Relaxed structures from a DFT study of interstitial O at the prismatic ⟨a⟩ edge dislocation in Co (P63/mmc)

They can include metastable forms and reference structures, such as a clean host or a free molecule. Learned potentials proposed many of the starting structures, and made any amorphous part.

The defect in the dipole's cell (Co648O, net moment 1073.1 μB), relaxed in RPBE with the first 422 atoms held:
649
Lattice="34.2018 0 0 1.196 26.1624 0 0 0 8.156" pbc="T T T"
Co 17.907 1.325 0.001
Co 15.282 1.448 0.001
Co 33.582 1.363 0.001
Co 2.027 1.491 0.001
Co 4.681 1.609 0.001
Co 12.645 1.569 0.001
Co 7.336 1.68 0.001
Co 10.004 1.654 0.001
Co 21.863 3.33 0.001
Co 29.584 3.343 0.001
Co 19.279 3.416 0.001
Co 32.184 3.433 0.001
Co 0.604 3.548 0.001
Co 16.681 3.523 0.001
Co 14.055 3.643 0.001
Co 3.256 3.677 0.001
Co 5.948 3.788 0.001
Co 8.689 3.794 0.001
Co 11.393 3.764 0.001
Co 20.625 5.539 0.001
Co 23.17 5.476 0.001
Co 25.712 5.454 0
Co 28.258 5.478 0
Co 30.814 5.542 0
Co 18.069 5.632 0.001
Co 33.387 5.639 0
Co 15.489 5.74 0.001
Co 1.791 5.756 0
Co 4.462 5.893 0
Co 12.86 5.859 0.001
Co 7.307 5.96 0.001
Co 10.089 5.976 0.001
Co 24.451 7.643 0
Co 26.961 7.641 0
Co 21.945 7.691 0.001
Co 29.471 7.686 0
Co 19.448 7.778 0.001
Co 31.973 7.774 0
Co 16.964 7.889 0.001
Co 34.456 7.896 0.001
Co 14.511 8.026 0.001
Co 2.693 8.055 0.001
Co 12.108 8.194 0.001
Co 5.075 8.252 0.001
Co 7.418 8.374 0.002
Co 9.756 8.363 0.001
Co 25.699 9.824 0
Co 28.177 9.848 0
Co 20.755 9.941 0.001
Co 23.222 9.857 0
Co 30.647 9.928 0
Co 33.101 10.05 0.001
Co 18.301 10.056 0.001
Co 1.332 10.203 0.001
Co 15.864 10.191 0.001
Co 13.442 10.341 0.001
Co 3.75 10.373 0.001
Co 6.172 10.517 0.001
Co 11.025 10.488 0.001
Co 8.597 10.565 0.001
Co 19.579 12.227 0.001
Co 17.148 12.363 0.001
Co 34.24 12.359 0.001
Co 2.466 12.515 0.001
Co 14.72 12.501 0.001
Co 4.905 12.645 0.001
Co 12.286 12.629 0.001
Co 7.365 12.718 0.001
Co 9.833 12.71 0.001
Co 18.404 14.535 0.001
Co 1.202 14.665 0.001
Co 15.973 14.668 0.001
Co 3.648 14.791 0.001
Co 13.531 14.785 0.001
Co 6.114 14.875 0.001
Co 8.594 14.902 0.001
Co 11.071 14.87 0.001
Co 17.246 16.829 0.001
Co 2.369 16.935 0.001
Co 14.794 16.94 0.001
Co 4.845 17.024 0.001
Co 12.322 17.026 0.001
Co 7.337 17.072 0.001
Co 9.833 17.072 0.001
Co 16.109 19.079 0.001
Co 3.535 19.158 0.001
Co 6.054 19.223 0.001
Co 8.577 19.248 0.001
Co 11.097 19.229 0.001
Co 13.61 19.169 0.001
Co 4.732 21.344 0.001
Co 14.95 21.284 0.001
Co 7.291 21.399 0.001
Co 9.845 21.406 0.001
Co 12.396 21.365 0.001
Co 3.377 23.429 0.001
Co 16.319 23.366 0.001
Co 5.975 23.517 0.001
Co 11.141 23.542 0.001
Co 13.726 23.47 0.001
Co 8.561 23.56 0.001
Co 17.711 25.425 0.001
Co 1.986 25.481 0.001
Co 15.089 25.548 0.001
Co 4.62 25.599 0.001
Co 12.473 25.646 0.001
Co 7.243 25.683 0.001
Co 9.857 25.705 0.001
Co 16.566 0.744 2.04
Co 0.731 0.806 2.04
Co 3.376 0.924 2.04
Co 13.939 0.867 2.04
Co 6.025 1.021 2.04
Co 8.662 1.047 2.04
Co 11.309 0.97 2.04
Co 20.552 2.698 2.04
Co 30.901 2.732 2.04
Co 17.96 2.802 2.04
Co 33.513 2.845 2.04
Co 15.352 2.922 2.04
Co 1.942 2.969 2.04
Co 12.724 3.042 2.04
Co 4.597 3.087 2.04
Co 10.064 3.137 2.04
Co 7.308 3.195 2.04
Co 21.884 4.802 2.04
Co 24.435 4.759 2.039
Co 26.988 4.764 2.04
Co 29.547 4.817 2.04
Co 19.329 4.884 2.04
Co 32.116 4.905 2.04
Co 0.498 5.011 2.04
Co 16.766 4.986 2.04
Co 3.113 5.12 2.04
Co 14.178 5.092 2.04
Co 5.794 5.2 2.04
Co 8.76 5.176 2.04
Co 11.54 5.184 2.04
Co 23.183 6.936 2.039
Co 25.704 6.915 2.039
Co 28.227 6.94 2.039
Co 20.671 6.998 2.04
Co 30.746 7.003 2.039
Co 18.172 7.089 2.04
Co 33.251 7.098 2.04
Co 1.523 7.213 2.04
Co 15.695 7.195 2.04
Co 3.937 7.349 2.04
Co 13.263 7.314 2.04
Co 10.896 7.438 2.04
Co 6.281 7.463 2.041
Co 8.582 7.479 2.041
Co 21.96 9.141 2.04
Co 24.448 9.093 2.039
Co 26.944 9.091 2.039
Co 29.437 9.137 2.039
Co 19.489 9.227 2.04
Co 31.914 9.225 2.04
Co 17.037 9.339 2.04
Co 34.367 9.346 2.04
Co 2.593 9.495 2.04
Co 14.605 9.47 2.04
Co 12.192 9.616 2.04
Co 5.001 9.655 2.04
Co 9.791 9.741 2.04
Co 7.399 9.761 2.041
Co 20.752 11.383 2.04
Co 18.31 11.501 2.04
Co 33.081 11.494 2.04
Co 1.31 11.644 2.04
Co 15.879 11.634 2.04
Co 3.734 11.798 2.04
Co 13.454 11.774 2.04
Co 6.161 11.919 2.04
Co 11.028 11.897 2.04
Co 8.596 11.958 2.04
Co 17.136 13.806 2.04
Co 14.705 13.942 2.04
Co 2.472 13.952 2.04
Co 4.911 14.076 2.04
Co 7.362 14.142 2.04
Co 9.819 14.136 2.04
Co 12.267 14.062 2.04
Co 15.982 16.112 2.04
Co 3.635 16.233 2.04
Co 13.528 16.227 2.04
Co 6.105 16.314 2.04
Co 8.584 16.34 2.04
Co 11.061 16.309 2.04
Co 14.834 18.39 2.04
Co 4.811 18.475 2.04
Co 7.321 18.523 2.04
Co 9.83 18.522 2.04
Co 12.336 18.475 2.04
Co 16.21 20.536 2.04
Co 3.465 20.619 2.04
Co 13.654 20.628 2.04
Co 6.022 20.685 2.04
Co 8.568 20.71 2.04
Co 11.11 20.689 2.04
Co 4.695 22.818 2.04
Co 12.416 22.836 2.04
Co 14.999 22.752 2.04
Co 7.276 22.873 2.04
Co 9.846 22.879 2.04
Co 16.37 24.843 2.04
Co 3.33 24.912 2.04
Co 5.953 25.005 2.04
Co 8.555 25.049 2.04
Co 11.148 25.03 2.04
Co 13.756 24.95 2.04
Co 17.907 1.325 4.079
Co 15.282 1.448 4.079
Co 33.582 1.363 4.079
Co 2.027 1.491 4.079
Co 4.681 1.609 4.079
Co 12.645 1.569 4.079
Co 7.336 1.68 4.079
Co 10.004 1.654 4.079
Co 21.863 3.33 4.079
Co 29.584 3.343 4.079
Co 19.279 3.416 4.079
Co 32.184 3.433 4.079
Co 0.604 3.548 4.078
Co 16.681 3.523 4.079
Co 14.055 3.643 4.079
Co 3.256 3.677 4.079
Co 5.948 3.788 4.079
Co 8.689 3.794 4.079
Co 11.393 3.764 4.079
Co 20.625 5.539 4.079
Co 23.17 5.476 4.079
Co 25.712 5.454 4.078
Co 28.258 5.478 4.078
Co 30.814 5.542 4.078
Co 18.069 5.632 4.079
Co 33.387 5.639 4.078
Co 15.489 5.74 4.079
Co 1.791 5.756 4.078
Co 4.462 5.893 4.078
Co 12.86 5.859 4.079
Co 7.307 5.96 4.079
Co 10.089 5.976 4.079
Co 24.451 7.643 4.078
Co 26.961 7.641 4.078
Co 21.945 7.691 4.079
Co 29.471 7.686 4.078
Co 19.448 7.778 4.079
Co 31.973 7.774 4.078
Co 16.964 7.889 4.079
Co 34.456 7.897 4.079
Co 14.511 8.026 4.079
Co 2.693 8.055 4.079
Co 12.108 8.194 4.079
Co 5.075 8.252 4.079
Co 7.418 8.374 4.08
Co 9.756 8.363 4.079
Co 25.699 9.824 4.078
Co 28.177 9.848 4.078
Co 20.755 9.941 4.079
Co 23.222 9.857 4.078
Co 30.647 9.928 4.078
Co 33.101 10.05 4.079
Co 18.301 10.056 4.079
Co 1.332 10.203 4.079
Co 15.864 10.191 4.079
Co 13.442 10.341 4.079
Co 3.75 10.373 4.079
Co 6.172 10.517 4.079
Co 11.025 10.488 4.079
Co 8.597 10.565 4.079
Co 19.579 12.227 4.079
Co 17.148 12.363 4.079
Co 34.24 12.359 4.079
Co 2.466 12.515 4.079
Co 14.72 12.501 4.079
Co 4.905 12.645 4.079
Co 12.286 12.629 4.079
Co 7.365 12.718 4.079
Co 9.833 12.71 4.079
Co 18.404 14.535 4.079
Co 1.202 14.665 4.079
Co 15.973 14.668 4.079
Co 3.648 14.791 4.079
Co 13.531 14.785 4.079
Co 6.114 14.875 4.079
Co 8.594 14.902 4.079
Co 11.071 14.87 4.079
Co 17.246 16.829 4.079
Co 2.369 16.935 4.079
Co 14.794 16.94 4.079
Co 4.845 17.024 4.079
Co 12.322 17.026 4.079
Co 7.337 17.072 4.079
Co 9.833 17.072 4.079
Co 16.109 19.079 4.079
Co 3.535 19.158 4.079
Co 6.054 19.223 4.079
Co 8.577 19.248 4.079
Co 11.097 19.229 4.079
Co 13.61 19.169 4.079
Co 4.732 21.344 4.079
Co 14.95 21.284 4.079
Co 7.291 21.399 4.079
Co 9.845 21.406 4.079
Co 12.396 21.365 4.079
Co 3.377 23.429 4.079
Co 16.319 23.366 4.079
Co 5.975 23.517 4.079
Co 11.141 23.542 4.079
Co 13.726 23.47 4.079
Co 8.561 23.56 4.079
Co 17.711 25.425 4.079
Co 1.986 25.481 4.079
Co 15.089 25.548 4.079
Co 4.62 25.599 4.079
Co 12.473 25.646 4.079
Co 7.243 25.683 4.079
Co 9.857 25.705 4.079
Co 16.566 0.744 6.118
Co 0.731 0.806 6.118
Co 3.376 0.924 6.118
Co 13.939 0.867 6.118
Co 6.025 1.021 6.118
Co 8.662 1.047 6.118
Co 11.309 0.97 6.118
Co 20.552 2.698 6.118
Co 30.901 2.732 6.118
Co 17.96 2.802 6.118
Co 33.513 2.845 6.118
Co 15.352 2.922 6.118
Co 1.942 2.969 6.118
Co 12.724 3.042 6.118
Co 4.597 3.087 6.118
Co 10.064 3.137 6.118
Co 7.308 3.195 6.118
Co 21.884 4.802 6.118
Co 24.435 4.759 6.117
Co 26.988 4.764 6.118
Co 29.547 4.817 6.118
Co 19.329 4.884 6.118
Co 32.116 4.905 6.118
Co 0.498 5.011 6.118
Co 16.766 4.986 6.118
Co 3.113 5.12 6.118
Co 14.178 5.092 6.118
Co 5.794 5.2 6.118
Co 8.76 5.176 6.118
Co 11.54 5.184 6.118
Co 23.183 6.936 6.117
Co 25.704 6.915 6.117
Co 28.227 6.94 6.117
Co 20.671 6.998 6.118
Co 30.746 7.003 6.117
Co 18.172 7.089 6.118
Co 33.251 7.098 6.118
Co 1.523 7.213 6.118
Co 15.695 7.195 6.118
Co 3.937 7.349 6.118
Co 13.263 7.314 6.118
Co 10.896 7.438 6.118
Co 6.281 7.463 6.119
Co 8.582 7.479 6.119
Co 21.96 9.141 6.118
Co 24.448 9.093 6.117
Co 26.944 9.091 6.117
Co 29.437 9.137 6.117
Co 19.489 9.227 6.118
Co 31.914 9.225 6.118
Co 17.037 9.339 6.118
Co 34.367 9.346 6.118
Co 2.593 9.495 6.118
Co 14.605 9.47 6.118
Co 12.192 9.616 6.118
Co 5.001 9.655 6.118
Co 9.791 9.741 6.118
Co 7.399 9.761 6.119
Co 20.752 11.383 6.118
Co 18.31 11.501 6.118
Co 33.081 11.494 6.118
Co 1.31 11.644 6.118
Co 15.879 11.634 6.118
Co 3.734 11.798 6.118
Co 13.454 11.774 6.118
Co 6.161 11.919 6.118
Co 11.028 11.897 6.118
Co 8.596 11.958 6.118
Co 17.136 13.806 6.118
Co 14.705 13.942 6.118
Co 2.472 13.952 6.118
Co 4.911 14.076 6.118
Co 7.362 14.142 6.118
Co 9.819 14.136 6.118
Co 12.267 14.062 6.118
Co 15.982 16.112 6.118
Co 3.635 16.233 6.118
Co 13.528 16.227 6.118
Co 6.105 16.314 6.118
Co 8.584 16.34 6.118
Co 11.061 16.309 6.118
Co 14.834 18.39 6.118
Co 4.811 18.475 6.118
Co 7.321 18.523 6.118
Co 9.83 18.522 6.118
Co 12.336 18.475 6.118
Co 16.21 20.536 6.118
Co 3.465 20.619 6.118
Co 13.654 20.628 6.118
Co 6.022 20.685 6.118
Co 8.568 20.71 6.118
Co 11.11 20.689 6.118
Co 4.695 22.818 6.118
Co 12.416 22.836 6.118
Co 14.999 22.752 6.118
Co 7.276 22.873 6.118
Co 9.846 22.879 6.118
Co 16.37 24.843 6.118
Co 3.33 24.912 6.118
Co 5.953 25.005 6.118
Co 8.555 25.049 6.118
Co 11.148 25.03 6.118
Co 13.756 24.95 6.118
Co 23.133 1.133 0.003
Co 25.721 1.104 0.003
Co 28.314 1.146 0.003
Co 20.513 1.228 0.002
Co 30.947 1.251 0.002
Co 24.435 3.284 0.001
Co 27.001 3.287 0.001
Co 22.016 12.107 0
Co 31.812 12.199 0
Co 20.83 14.397 0
Co 32.976 14.508 0
Co 22.093 16.559 0
Co 19.679 16.697 0.002
Co 31.704 16.654 0
Co 34.126 16.808 0.002
Co 23.395 18.732 0.016
Co 30.385 18.797 0.016
Co 21.015 18.852 0.004
Co 32.788 18.942 0.003
Co 18.581 18.969 0.002
Co 1.044 19.063 0.002
Co 22.649 20.994 0.006
Co 31.208 21.044 0.005
Co 20.059 21.079 0.004
Co 17.5 21.184 0.002
Co 33.803 21.154 0.004
Co 2.171 21.26 0.002
Co 26.925 22.946 0.004
Co 21.51 23.15 0.004
Co 24.139 23.063 0.009
Co 29.704 23.079 0.009
Co 32.353 23.202 0.005
Co 18.907 23.255 0.002
Co 34.974 23.321 0.003
Co 25.608 25.102 0.006
Co 28.232 25.111 0.006
Co 22.938 25.22 0.004
Co 30.909 25.243 0.004
Co 20.319 25.316 0.002
Co 33.553 25.362 0.002
O 26.914 20.061 0.639
Co 24.422 0.443 2.045
Co 21.796 0.534 2.042
Co 27.025 0.455 2.046
Co 19.181 0.63 2.04
Co 29.659 0.567 2.042
Co 32.293 0.685 2.04
Co 23.142 2.62 2.041
Co 25.718 2.594 2.042
Co 28.299 2.636 2.041
Co 23.211 11.299 2.038
Co 25.687 11.264 2.037
Co 28.167 11.287 2.037
Co 30.635 11.366 2.038
Co 26.918 13.445 2.033
Co 22 13.543 2.038
Co 24.452 13.461 2.035
Co 29.379 13.511 2.034
Co 31.823 13.636 2.038
Co 19.565 13.669 2.04
Co 34.25 13.796 2.04
Co 25.695 15.608 2.027
Co 28.122 15.639 2.026
Co 23.263 15.691 2.033
Co 20.845 15.833 2.04
Co 30.551 15.771 2.033
Co 32.966 15.947 2.04
Co 18.42 15.977 2.04
Co 1.191 16.104 2.04
Co 24.548 17.819 2.026
Co 26.898 17.809 2.044
Co 29.251 17.885 2.026
Co 22.179 17.987 2.045
Co 19.769 18.142 2.042
Co 31.628 18.09 2.044
Co 17.313 18.274 2.04
Co 34.052 18.255 2.041
Co 2.319 18.383 2.04
Co 21.339 20.304 2.038
Co 18.756 20.421 2.041
Co 32.533 20.393 2.04
Co 35.112 20.518 2.042
Co 22.805 22.423 2.049
Co 20.187 22.529 2.042
Co 31.063 22.487 2.049
Co 17.586 22.646 2.04
Co 33.689 22.614 2.043
Co 2.099 22.729 2.041
Co 24.234 24.533 2.037
Co 21.603 24.616 2.042
Co 29.613 24.56 2.038
Co 18.985 24.726 2.041
Co 32.262 24.677 2.043
Co 34.9 24.801 2.041
Co 23.938 20.181 2.061
Co 29.939 20.249 2.057
Co 25.458 22.39 2.061
Co 28.396 22.401 2.062
Co 26.923 24.436 2.06
Co 26.922 20.354 2.592
Co 26.897 16.405 4.048
Co 23.136 1.126 4.08
Co 25.721 1.091 4.082
Co 28.311 1.139 4.08
Co 20.513 1.231 4.081
Co 30.948 1.253 4.08
Co 24.436 3.28 4.079
Co 27.001 3.283 4.08
Co 24.463 12.032 4.075
Co 26.919 12.019 4.074
Co 22.016 12.108 4.078
Co 29.372 12.08 4.075
Co 31.812 12.2 4.077
Co 25.69 14.208 4.071
Co 28.123 14.235 4.071
Co 23.257 14.274 4.074
Co 30.554 14.347 4.074
Co 20.831 14.397 4.078
Co 32.976 14.508 4.078
Co 24.497 16.431 4.063
Co 29.3 16.482 4.062
Co 22.095 16.561 4.081
Co 19.679 16.697 4.079
Co 31.703 16.655 4.08
Co 34.126 16.808 4.079
Co 23.401 18.736 4.079
Co 25.722 18.66 4.075
Co 28.062 18.663 4.075
Co 30.387 18.8 4.076
Co 21.015 18.854 4.081
Co 32.793 18.942 4.081
Co 18.58 18.969 4.08
Co 1.046 19.062 4.08
Co 22.588 20.99 4.09
Co 25.092 20.954 4.104
Co 28.752 20.953 4.103
Co 31.261 21.042 4.09
Co 20.044 21.079 4.082
Co 17.497 21.184 4.08
Co 33.815 21.154 4.082
Co 2.173 21.261 4.08
Co 26.926 22.751 4.088
Co 24.107 23.089 4.088
Co 29.738 23.104 4.089
Co 21.496 23.159 4.085
Co 32.366 23.211 4.086
Co 18.904 23.257 4.081
Co 34.976 23.323 4.081
Co 25.618 25.065 4.083
Co 28.223 25.074 4.082
Co 22.932 25.226 4.083
Co 30.914 25.25 4.083
Co 20.315 25.321 4.081
Co 33.556 25.366 4.081
Co 26.927 20.307 5.682
Co 24.421 0.442 6.118
Co 21.798 0.529 6.12
Co 27.026 0.454 6.118
Co 19.183 0.629 6.119
Co 29.657 0.563 6.121
Co 32.292 0.683 6.119
Co 23.141 2.619 6.118
Co 25.718 2.594 6.118
Co 28.299 2.636 6.118
Co 23.211 11.298 6.116
Co 25.687 11.263 6.115
Co 28.167 11.286 6.115
Co 30.635 11.365 6.116
Co 26.918 13.443 6.111
Co 21.998 13.541 6.116
Co 24.451 13.46 6.112
Co 29.38 13.51 6.112
Co 31.824 13.634 6.116
Co 19.565 13.669 6.118
Co 34.25 13.796 6.118
Co 25.697 15.606 6.104
Co 28.12 15.639 6.105
Co 23.26 15.685 6.111
Co 20.844 15.833 6.118
Co 30.553 15.766 6.111
Co 32.967 15.947 6.118
Co 18.419 15.977 6.118
Co 1.191 16.104 6.118
Co 24.531 17.796 6.103
Co 26.895 17.803 6.073
Co 29.268 17.863 6.1
Co 22.178 17.989 6.119
Co 19.768 18.141 6.119
Co 31.628 18.093 6.119
Co 17.313 18.274 6.119
Co 34.052 18.254 6.119
Co 2.319 18.383 6.119
Co 24.002 20.158 6.146
Co 29.889 20.227 6.145
Co 21.347 20.302 6.128
Co 18.759 20.42 6.121
Co 32.526 20.392 6.127
Co 35.11 20.518 6.121
Co 22.822 22.412 6.123
Co 25.505 22.364 6.144
Co 28.355 22.373 6.144
Co 20.192 22.527 6.121
Co 31.049 22.477 6.124
Co 17.587 22.646 6.119
Co 33.686 22.612 6.122
Co 2.098 22.729 6.119
Co 26.924 24.442 6.105
Co 24.243 24.523 6.129
Co 21.608 24.611 6.121
Co 29.606 24.552 6.129
Co 18.986 24.725 6.119
Co 32.258 24.673 6.122
Co 34.899 24.8 6.12
Co 25.688 14.205 8.147
Co 28.125 14.232 8.147
Co 24.497 16.426 8.148
Co 26.896 16.39 8.142
Co 29.3 16.478 8.147
Co 25.706 18.607 8.062
Co 28.069 18.61 8.054
Co 25.252 20.964 8.139
Co 28.595 20.957 8.144
Co 24.463 12.03 8.153
Co 26.919 12.018 8.152
Co 29.372 12.079 8.153
Co 23.255 14.273 8.153
Co 30.556 14.346 8.153

The defect in the perfect supercell (Co256O, net moment 423.8 μB), relaxed in RPBE with the first 38 atoms held:
257
Lattice="20.1267 0 0 10.0633 17.4302 0 0 0 8.156" pbc="T T T"
Co 10.063 1.453 0
Co 10.063 5.81 0
Co 8.805 7.989 0
Co 11.321 7.989 0
Co 7.548 10.168 0
Co 10.063 10.168 0
Co 12.579 10.168 0
Co 16.353 12.346 0
Co 23.9 12.346 0
Co 20.127 14.525 0
Co 10.063 2.905 2.039
Co 10.063 7.263 2.039
Co 8.805 9.441 2.039
Co 11.321 9.441 2.039
Co 15.095 11.62 2.039
Co 25.158 11.62 2.039
Co 18.869 13.799 2.039
Co 21.385 13.799 2.039
Co 20.127 15.978 2.039
Co 10.063 1.453 4.078
Co 10.063 5.81 4.078
Co 8.805 7.989 4.078
Co 11.321 7.989 4.078
Co 7.548 10.168 4.078
Co 10.063 10.168 4.078
Co 12.579 10.168 4.078
Co 16.353 12.346 4.078
Co 23.9 12.346 4.078
Co 20.127 14.525 4.078
Co 10.063 2.905 6.117
Co 10.063 7.263 6.117
Co 8.805 9.441 6.117
Co 11.321 9.441 6.117
Co 15.095 11.62 6.117
Co 25.158 11.62 6.117
Co 18.869 13.799 6.117
Co 21.385 13.799 6.117
Co 20.127 15.978 6.117
Co 2.53 1.446 0.001
Co 5.042 1.45 0
Co 17.6 1.446 0.001
Co 7.554 1.453 0
Co 12.575 1.453 0
Co 15.088 1.451 0
Co 20.128 1.457 -0.001
Co 3.791 3.639 0
Co 6.303 3.635 0
Co 8.811 3.634 0
Co 11.319 3.634 0
Co 13.828 3.636 0
Co 16.339 3.639 0
Co 18.873 3.63 -0.001
Co 21.383 3.63 0
Co 5.039 5.814 0
Co 7.552 5.813 0
Co 12.576 5.814 0
Co 15.091 5.815 -0.001
Co 17.6 5.821 0
Co 20.128 5.825 0.001
Co 22.657 5.822 0
Co 6.295 7.992 0
Co 13.834 7.992 0
Co 16.346 7.998 0
Co 18.868 8 0
Co 21.388 7.999 0
Co 23.91 7.998 0
Co 15.092 10.171 0
Co 17.61 10.173 0
Co 20.128 10.175 0
Co 22.646 10.173 0
Co 25.163 10.171 0
Co 8.807 12.343 0
Co 11.323 12.343 0
Co 13.839 12.343 0
Co 18.869 12.349 0
Co 21.386 12.35 0
Co 26.418 12.343 0
Co 12.584 14.515 0
Co 15.1 14.521 0
Co 17.614 14.524 0
Co 22.643 14.525 0
Co 25.157 14.521 0
Co 27.674 14.515 0
Co 11.326 16.689 0
Co 13.846 16.698 0
Co 16.36 16.701 0
Co 18.872 16.703 0
Co 21.385 16.704 0
Co 23.897 16.702 0
Co 26.411 16.698 0
Co 28.932 16.689 0
Co 1.288 0.698 2.018
Co 3.795 0.712 2.039
Co 6.303 0.717 2.038
Co 8.808 0.722 2.038
Co 11.314 0.723 2.038
Co 13.82 0.717 2.038
Co 16.328 0.712 2.039
Co 18.834 0.697 2.018
Co 2.556 2.89 2.017
Co 5.056 2.894 2.032
Co 7.558 2.9 2.037
Co 12.565 2.901 2.036
Co 15.067 2.895 2.032
Co 17.568 2.889 2.018
Co 20.127 2.905 2.041
Co 3.778 5.086 2.043
Co 6.294 5.083 2.038
Co 8.805 5.083 2.038
Co 11.317 5.084 2.038
Co 13.828 5.083 2.038
Co 16.345 5.086 2.041
Co 18.859 5.124 2.018
Co 21.392 5.126 2.017
Co 5.033 7.267 2.038
Co 7.547 7.263 2.038
Co 12.576 7.263 2.038
Co 15.089 7.267 2.038
Co 17.604 7.288 2.032
Co 20.124 7.288 2.039
Co 22.646 7.289 2.032
Co 6.289 9.442 2.038
Co 13.835 9.443 2.038
Co 16.348 9.453 2.036
Co 18.866 9.457 2.038
Co 21.383 9.457 2.038
Co 23.902 9.453 2.037
Co 7.545 11.617 2.038
Co 10.062 11.617 2.038
Co 12.579 11.618 2.038
Co 17.61 11.625 2.038
Co 20.125 11.629 2.038
Co 22.64 11.625 2.038
Co 8.8 13.792 2.038
Co 11.322 13.792 2.038
Co 13.845 13.789 2.036
Co 16.357 13.795 2.038
Co 23.894 13.795 2.038
Co 26.405 13.789 2.036
Co 10.061 15.97 2.041
Co 12.598 15.959 2.032
Co 15.107 15.968 2.038
Co 17.618 15.972 2.039
Co 22.633 15.972 2.039
Co 25.142 15.967 2.038
Co 27.651 15.959 2.032
Co 20.12 1.083 4.082
Co 2.561 1.43 4.078
Co 5.059 1.443 4.078
Co 7.561 1.45 4.078
Co 15.07 1.443 4.078
Co 17.565 1.426 4.078
Co 12.568 1.45 4.078
O 20.136 2.909 4.072
Co 3.896 3.639 4.078
Co 6.338 3.634 4.078
Co 8.818 3.634 4.078
Co 11.312 3.634 4.078
Co 13.792 3.634 4.079
Co 16.235 3.639 4.078
Co 18.546 3.81 4.082
Co 21.714 3.822 4.078
Co 5.067 5.831 4.078
Co 7.563 5.817 4.078
Co 12.566 5.817 4.078
Co 15.063 5.83 4.078
Co 17.549 5.907 4.077
Co 20.13 5.861 4.078
Co 22.711 5.913 4.078
Co 6.303 7.999 4.078
Co 13.826 7.999 4.078
Co 16.33 8.027 4.078
Co 18.866 8.016 4.078
Co 21.39 8.018 4.078
Co 23.927 8.03 4.078
Co 15.089 10.176 4.078
Co 17.609 10.18 4.078
Co 20.128 10.183 4.078
Co 22.646 10.181 4.078
Co 25.167 10.177 4.078
Co 8.805 12.332 4.078
Co 11.325 12.332 4.078
Co 13.842 12.337 4.078
Co 26.414 12.337 4.078
Co 18.87 12.352 4.078
Co 21.386 12.352 4.078
Co 10.064 14.488 4.078
Co 12.601 14.486 4.078
Co 15.106 14.517 4.078
Co 17.616 14.523 4.078
Co 22.64 14.524 4.078
Co 25.151 14.517 4.078
Co 27.654 14.484 4.078
Co 11.375 16.602 4.077
Co 28.879 16.597 4.078
Co 13.859 16.688 4.078
Co 16.367 16.697 4.078
Co 18.874 16.702 4.078
Co 21.383 16.703 4.078
Co 23.89 16.698 4.078
Co 26.396 16.687 4.078
Co 1.288 0.699 6.138
Co 3.795 0.712 6.117
Co 6.303 0.717 6.119
Co 8.809 0.722 6.118
Co 11.314 0.723 6.118
Co 13.82 0.717 6.119
Co 16.327 0.711 6.118
Co 18.832 0.697 6.139
Co 2.556 2.89 6.139
Co 5.056 2.894 6.124
Co 7.558 2.9 6.12
Co 12.566 2.901 6.12
Co 15.067 2.895 6.124
Co 17.567 2.888 6.139
Co 20.125 2.904 6.108
Co 3.778 5.086 6.115
Co 6.294 5.083 6.118
Co 8.806 5.083 6.118
Co 11.317 5.084 6.118
Co 13.828 5.083 6.118
Co 16.346 5.086 6.114
Co 18.86 5.124 6.139
Co 21.391 5.126 6.139
Co 5.033 7.267 6.118
Co 7.547 7.263 6.118
Co 12.576 7.263 6.118
Co 15.09 7.267 6.117
Co 17.604 7.287 6.124
Co 20.125 7.288 6.117
Co 22.646 7.29 6.124
Co 6.289 9.442 6.118
Co 13.835 9.443 6.118
Co 16.349 9.452 6.12
Co 18.866 9.457 6.119
Co 21.383 9.457 6.119
Co 23.901 9.454 6.12
Co 7.545 11.617 6.118
Co 10.062 11.617 6.117
Co 12.579 11.618 6.118
Co 17.61 11.625 6.118
Co 20.125 11.629 6.117
Co 22.64 11.625 6.118
Co 8.801 13.792 6.117
Co 11.322 13.793 6.117
Co 13.844 13.79 6.12
Co 16.357 13.795 6.118
Co 23.894 13.795 6.118
Co 26.406 13.789 6.119
Co 10.061 15.971 6.114
Co 12.597 15.96 6.124
Co 15.107 15.968 6.119
Co 17.617 15.972 6.117
Co 22.633 15.973 6.118
Co 25.142 15.967 6.119
Co 27.651 15.958 6.124
Co 10.065 14.519 8.155
